Relaxed structures from a DFT study of the step SiH4(g) → SiH3* + H* (at the two atoms of one dimer (bare Si and bare Si)) on clean Si0.5Ge0.5(001)-2×1

They can include metastable forms, forms that only their symmetry keeps from distorting, and reference structures, such as a clean host or a free molecule. Many lattices were held, and may come from another functional. Learned potentials proposed many of the starting structures, and made any amorphous part.

A slab (55 Ge, 36 H and 58 Si atoms), relaxed in r2SCAN+rVV10 with the first 64 atoms held:
149
Lattice="15.6879 0 0 0 15.6879 0 0 0 22" pbc="T T F"
H 1.961 0.828 4.782
H 5.883 0.79 4.75
H 9.805 0.828 4.782
H 13.727 0.79 4.75
H 1.961 3.094 4.782
H 5.883 3.132 4.75
H 9.805 3.094 4.782
H 13.727 3.132 4.75
H 1.961 4.75 4.782
H 5.883 4.75 4.782
H 9.805 4.712 4.75
H 13.727 4.712 4.75
H 1.961 7.016 4.782
H 5.883 7.016 4.782
H 9.805 7.054 4.75
H 13.727 7.054 4.75
H 1.961 8.634 4.75
H 5.883 8.634 4.75
H 9.805 8.634 4.75
H 13.727 8.672 4.782
H 13.727 10.938 4.782
H 1.961 10.976 4.75
H 5.883 10.976 4.75
H 9.805 10.976 4.75
H 1.961 12.594 4.782
H 5.883 12.594 4.782
H 9.805 12.556 4.75
H 13.727 12.594 4.782
H 1.961 14.86 4.782
H 5.883 14.86 4.782
H 9.805 14.898 4.75
H 13.727 14.86 4.782
Si 1.961 1.961 5.75
Ge 5.883 1.961 5.75
Si 9.805 1.961 5.75
Ge 13.727 1.961 5.75
Si 1.961 5.883 5.75
Si 5.883 5.883 5.75
Ge 9.805 5.883 5.75
Ge 13.727 5.883 5.75
Ge 1.961 9.805 5.75
Ge 5.883 9.805 5.75
Ge 9.805 9.805 5.75
Si 13.727 9.805 5.75
Si 1.961 13.727 5.75
Si 5.883 13.727 5.75
Ge 9.805 13.727 5.75
Si 13.727 13.727 5.75
Si 0 1.961 7.137
Ge 3.922 1.961 7.137
Si 7.844 1.961 7.137
Ge 11.766 1.961 7.137
Ge 0 5.883 7.137
Si 3.922 5.883 7.137
Ge 7.844 5.883 7.137
Ge 11.766 5.883 7.137
Ge 0 9.805 7.137
Si 3.922 9.805 7.137
Si 7.844 9.805 7.137
Si 11.766 9.805 7.137
Ge 0 13.727 7.137
Ge 3.922 13.727 7.137
Si 7.844 13.727 7.137
Si 11.766 13.727 7.137
Si 7.824 0 8.48
Si 15.627 0.033 8.51
Si 3.974 3.948 8.48
Ge 7.832 3.893 8.532
Si 11.844 3.922 8.528
Ge 15.642 3.891 8.543
Ge 3.9 7.846 8.517
Si 15.657 7.844 8.522
Ge 7.811 7.872 8.538
Ge 11.778 7.877 8.54
Ge 3.96 11.738 8.529
Si 7.864 11.762 8.468
Si 11.794 11.766 8.47
Si 15.683 11.767 8.517
Ge 3.907 -0.001 8.573
Ge 11.78 15.655 8.563
Si 1.876 0.03 9.82
Ge 2.022 3.884 9.814
Ge 9.867 3.88 9.839
Si 1.898 7.877 9.818
Si 9.787 7.89 9.838
Si 1.951 11.738 9.793
Si 9.828 11.761 9.758
Si 9.743 15.657 9.827
Si 13.743 0.007 9.99
Ge 5.866 3.92 10.002
Si 13.715 3.904 10
Ge 5.849 7.857 10.024
Ge 13.75 7.869 10.011
Ge 5.959 11.761 9.977
Ge 13.741 11.778 9.961
Ge 5.907 15.68 10
Si 1.945 9.823 11.127
Si 9.841 9.843 11.109
Ge 1.945 13.718 11.14
Si 9.791 13.686 11.11
Si 1.964 1.929 11.18
Si 9.794 1.897 11.172
Ge 1.954 5.9 11.182
Ge 9.859 5.912 11.167
Si 13.717 1.96 11.36
Si 13.755 9.835 11.424
Si 13.772 13.757 11.378
Ge 5.838 1.956 11.487
Ge 5.866 5.887 11.485
Ge 13.748 5.86 11.465
Ge 5.871 9.822 11.49
Ge 5.915 13.71 11.484
Si 0.108 9.751 12.644
Si 8.016 9.815 12.646
Ge 11.697 13.6 12.632
Ge 0.052 1.909 12.693
Si 3.756 2.036 12.728
Ge 11.695 2.096 12.705
Si 3.742 9.904 12.689
Ge 11.673 9.87 12.674
Si 3.814 13.57 12.72
Si 0.056 13.829 12.713
Si 8.015 13.809 12.716
Ge 7.959 1.805 12.766
Ge 11.671 5.844 12.803
Si 0.103 6.017 12.762
Ge 7.968 5.971 12.767
Ge 3.817 5.767 12.861
Si 0.949 11.799 13.412
Si 8.938 11.805 13.45
Si 0.957 3.972 13.485
Si 2.875 7.867 13.452
Ge 2.929 15.632 13.518
Ge 10.782 15.675 13.502
Ge 8.937 3.892 13.609
Si 11.087 7.896 13.916
Si 8.689 7.953 13.939
Si 0.638 7.919 14.096
Si 11.237 3.928 14.244
Si 8.485 15.602 14.22
Ge 3.244 11.74 14.274
Ge 11.223 11.76 14.293
Ge 0.524 15.673 14.311
Ge 3.238 3.83 14.367
H 11.577 7.967 15.324
H 6.228 8.115 15.889
Si 7.705 8.06 16.051
H 8.156 9.282 16.764
H 8.058 6.86 16.851

A slab (55 Ge, 36 H and 58 Si atoms), relaxed in rev-vdW-DF2 with the first 64 atoms held:
149
Lattice="15.6879 0 0 0 15.6879 0 0 0 22" pbc="T T F"
H 1.961 0.828 4.782
H 5.883 0.79 4.75
H 9.805 0.828 4.782
H 13.727 0.79 4.75
H 1.961 3.094 4.782
H 5.883 3.132 4.75
H 9.805 3.094 4.782
H 13.727 3.132 4.75
H 1.961 4.75 4.782
H 5.883 4.75 4.782
H 9.805 4.712 4.75
H 13.727 4.712 4.75
H 1.961 7.016 4.782
H 5.883 7.016 4.782
H 9.805 7.054 4.75
H 13.727 7.054 4.75
H 1.961 8.634 4.75
H 5.883 8.634 4.75
H 9.805 8.634 4.75
H 13.727 8.672 4.782
H 13.727 10.938 4.782
H 1.961 10.976 4.75
H 5.883 10.976 4.75
H 9.805 10.976 4.75
H 1.961 12.594 4.782
H 5.883 12.594 4.782
H 9.805 12.556 4.75
H 13.727 12.594 4.782
H 1.961 14.86 4.782
H 5.883 14.86 4.782
H 9.805 14.898 4.75
H 13.727 14.86 4.782
Si 1.961 1.961 5.75
Ge 5.883 1.961 5.75
Si 9.805 1.961 5.75
Ge 13.727 1.961 5.75
Si 1.961 5.883 5.75
Si 5.883 5.883 5.75
Ge 9.805 5.883 5.75
Ge 13.727 5.883 5.75
Ge 1.961 9.805 5.75
Ge 5.883 9.805 5.75
Ge 9.805 9.805 5.75
Si 13.727 9.805 5.75
Si 1.961 13.727 5.75
Si 5.883 13.727 5.75
Ge 9.805 13.727 5.75
Si 13.727 13.727 5.75
Si 0 1.961 7.137
Ge 3.922 1.961 7.137
Si 7.844 1.961 7.137
Ge 11.766 1.961 7.137
Ge 0 5.883 7.137
Si 3.922 5.883 7.137
Ge 7.844 5.883 7.137
Ge 11.766 5.883 7.137
Ge 0 9.805 7.137
Si 3.922 9.805 7.137
Si 7.844 9.805 7.137
Si 11.766 9.805 7.137
Ge 0 13.727 7.137
Ge 3.922 13.727 7.137
Si 7.844 13.727 7.137
Si 11.766 13.727 7.137
Si 7.835 0 8.498
Si 15.631 0.041 8.535
Si 3.974 3.955 8.499
Ge 3.889 7.845 8.542
Si 7.871 11.761 8.476
Si 11.785 11.767 8.484
Si 15.685 11.767 8.54
Ge 7.836 3.887 8.565
Si 11.849 3.922 8.557
Ge 15.642 3.888 8.575
Si 15.662 7.844 8.551
Ge 7.817 7.877 8.575
Ge 11.773 7.883 8.574
Ge 3.955 11.732 8.564
Ge 11.779 15.649 8.597
Ge 3.903 15.686 8.611
Si 1.937 11.734 9.844
Si 9.82 11.761 9.793
Si 1.869 0.037 9.88
Ge 2.031 3.885 9.877
Ge 9.877 3.867 9.906
Si 1.892 7.884 9.877
Si 9.789 7.893 9.91
Si 9.739 15.653 9.885
Si 13.753 0.011 10.027
Si 13.711 3.905 10.042
Ge 5.975 11.758 10.017
Ge 13.737 11.782 9.992
Ge 5.921 15.678 10.047
Ge 5.858 3.918 10.051
Ge 5.841 7.863 10.078
Ge 13.757 7.877 10.06
Si 1.939 9.828 11.196
Si 9.841 9.857 11.177
Ge 1.943 13.716 11.223
Si 9.785 13.677 11.169
Si 1.965 1.925 11.265
Si 9.792 1.88 11.264
Ge 1.962 5.911 11.283
Ge 9.869 5.909 11.266
Si 13.717 1.962 11.402
Si 13.784 13.767 11.422
Ge 13.756 5.859 11.536
Si 13.761 9.847 11.484
Ge 5.83 1.953 11.569
Ge 5.859 5.887 11.568
Ge 5.866 9.828 11.575
Ge 5.925 13.705 11.562
Si 0.102 9.749 12.72
Si 8.026 9.83 12.736
Ge 11.708 13.588 12.697
Ge 0.036 1.912 12.782
Si 3.746 2.035 12.833
Ge 11.718 2.124 12.804
Si 3.725 9.908 12.778
Ge 11.683 9.903 12.764
Si 3.82 13.538 12.822
Si 0.034 13.839 12.806
Si 8.03 13.815 12.808
Ge 7.957 1.786 12.884
Ge 11.69 5.842 12.932
Si 0.095 6.044 12.874
Ge 7.963 5.978 12.893
Ge 3.831 5.746 13.015
Si 0.934 11.803 13.505
Si 0.953 3.991 13.595
Si 2.85 7.865 13.551
Si 8.964 11.814 13.567
Ge 2.911 15.611 13.634
Ge 10.779 15.68 13.605
Ge 8.976 3.888 13.757
Si 11.106 7.92 14.031
Si 8.703 7.981 14.054
Si 0.596 7.945 14.249
Si 11.313 3.928 14.435
Ge 3.246 11.722 14.442
Si 8.457 15.577 14.386
Ge 11.275 11.778 14.465
Ge 0.468 15.673 14.467
Ge 3.242 3.796 14.559
H 11.601 8.014 15.452
H 6.183 8.136 15.957
Si 7.668 8.093 16.154
H 8.092 9.328 16.887
H 8.012 6.888 16.972

A slab (55 Ge, 36 H and 58 Si atoms), relaxed in PBEsol with the first 64 atoms held:
149
Lattice="15.6879 0 0 0 15.6879 0 0 0 22" pbc="T T F"
H 1.961 0.828 4.782
H 5.883 0.79 4.75
H 9.805 0.828 4.782
H 13.727 0.79 4.75
H 1.961 3.094 4.782
H 5.883 3.132 4.75
H 9.805 3.094 4.782
H 13.727 3.132 4.75
H 1.961 4.75 4.782
H 5.883 4.75 4.782
H 9.805 4.712 4.75
H 13.727 4.712 4.75
H 1.961 7.016 4.782
H 5.883 7.016 4.782
H 9.805 7.054 4.75
H 13.727 7.054 4.75
H 1.961 8.634 4.75
H 5.883 8.634 4.75
H 9.805 8.634 4.75
H 13.727 8.672 4.782
H 13.727 10.938 4.782
H 1.961 10.976 4.75
H 5.883 10.976 4.75
H 9.805 10.976 4.75
H 1.961 12.594 4.782
H 5.883 12.594 4.782
H 9.805 12.556 4.75
H 13.727 12.594 4.782
H 1.961 14.86 4.782
H 5.883 14.86 4.782
H 9.805 14.898 4.75
H 13.727 14.86 4.782
Si 1.961 1.961 5.75
Ge 5.883 1.961 5.75
Si 9.805 1.961 5.75
Ge 13.727 1.961 5.75
Si 1.961 5.883 5.75
Si 5.883 5.883 5.75
Ge 9.805 5.883 5.75
Ge 13.727 5.883 5.75
Ge 1.961 9.805 5.75
Ge 5.883 9.805 5.75
Ge 9.805 9.805 5.75
Si 13.727 9.805 5.75
Si 1.961 13.727 5.75
Si 5.883 13.727 5.75
Ge 9.805 13.727 5.75
Si 13.727 13.727 5.75
Si 0 1.961 7.137
Ge 3.922 1.961 7.137
Si 7.844 1.961 7.137
Ge 11.766 1.961 7.137
Ge 0 5.883 7.137
Si 3.922 5.883 7.137
Ge 7.844 5.883 7.137
Ge 11.766 5.883 7.137
Ge 0 9.805 7.137
Si 3.922 9.805 7.137
Si 7.844 9.805 7.137
Si 11.766 9.805 7.137
Ge 0 13.727 7.137
Ge 3.922 13.727 7.137
Si 7.844 13.727 7.137
Si 11.766 13.727 7.137
Si 7.824 0 8.482
Si 15.624 0.036 8.512
Ge 7.834 3.891 8.543
Si 11.846 3.923 8.534
Si 3.977 3.951 8.482
Ge 3.897 7.845 8.522
Si 15.656 7.844 8.527
Ge 11.776 7.879 8.55
Ge 3.962 11.736 8.538
Si 7.866 11.762 8.465
Si 11.792 11.767 8.47
Si 15.681 11.767 8.519
Ge 15.641 3.89 8.553
Ge 7.812 7.874 8.55
Ge 3.902 15.686 8.586
Ge 11.777 15.652 8.573
Si 1.867 0.033 9.835
Ge 2.027 3.881 9.83
Si 1.896 7.879 9.83
Si 1.946 11.733 9.799
Si 9.824 11.76 9.763
Si 9.738 15.653 9.842
Ge 9.872 3.873 9.862
Si 9.788 7.892 9.86
Si 13.744 0.01 9.994
Ge 5.863 3.919 10.016
Si 13.712 3.907 10.009
Ge 5.844 7.86 10.039
Ge 13.752 7.872 10.022
Ge 5.969 11.764 9.984
Ge 13.74 11.781 9.964
Ge 5.91 15.679 10.012
Si 1.943 9.824 11.139
Si 9.838 9.85 11.128
Si 9.788 13.68 11.123
Si 1.961 1.926 11.205
Si 9.794 1.886 11.201
Ge 1.959 5.905 11.21
Ge 9.861 5.912 11.201
Ge 1.941 13.714 11.157
Si 13.718 1.961 11.361
Si 13.755 9.842 11.431
Si 13.781 13.763 11.379
Ge 5.832 1.953 11.507
Ge 5.861 5.887 11.507
Ge 13.752 5.861 11.482
Ge 5.868 9.828 11.508
Ge 5.917 13.709 11.504
Si 0.106 9.748 12.648
Ge 11.704 13.589 12.635
Ge 0.043 1.916 12.713
Ge 11.709 2.121 12.728
Si 8.016 9.828 12.667
Si 3.734 9.917 12.702
Ge 11.676 9.898 12.692
Si 3.81 13.539 12.739
Si 8.02 13.83 12.735
Si 0.048 13.853 12.735
Ge 7.955 1.786 12.793
Si 3.749 2.041 12.755
Ge 11.678 5.838 12.841
Ge 7.962 5.984 12.807
Si 0.102 6.052 12.788
Ge 3.821 5.746 12.912
Si 2.85 7.863 13.426
Si 0.959 11.811 13.384
Si 8.97 11.824 13.436
Si 0.974 3.995 13.47
Ge 2.909 15.617 13.515
Ge 10.773 15.683 13.486
Ge 8.961 3.887 13.611
Si 11.096 7.912 13.93
Si 8.704 7.975 13.968
Si 0.626 7.944 14.148
Si 11.258 3.929 14.305
Ge 3.232 11.73 14.325
Ge 11.241 11.775 14.344
Si 8.485 15.597 14.274
Ge 3.229 3.812 14.428
Ge 0.515 15.685 14.351
H 11.58 7.997 15.356
H 6.251 8.123 15.963
Si 7.745 8.077 16.096
H 8.202 9.31 16.817
H 8.121 6.868 16.9
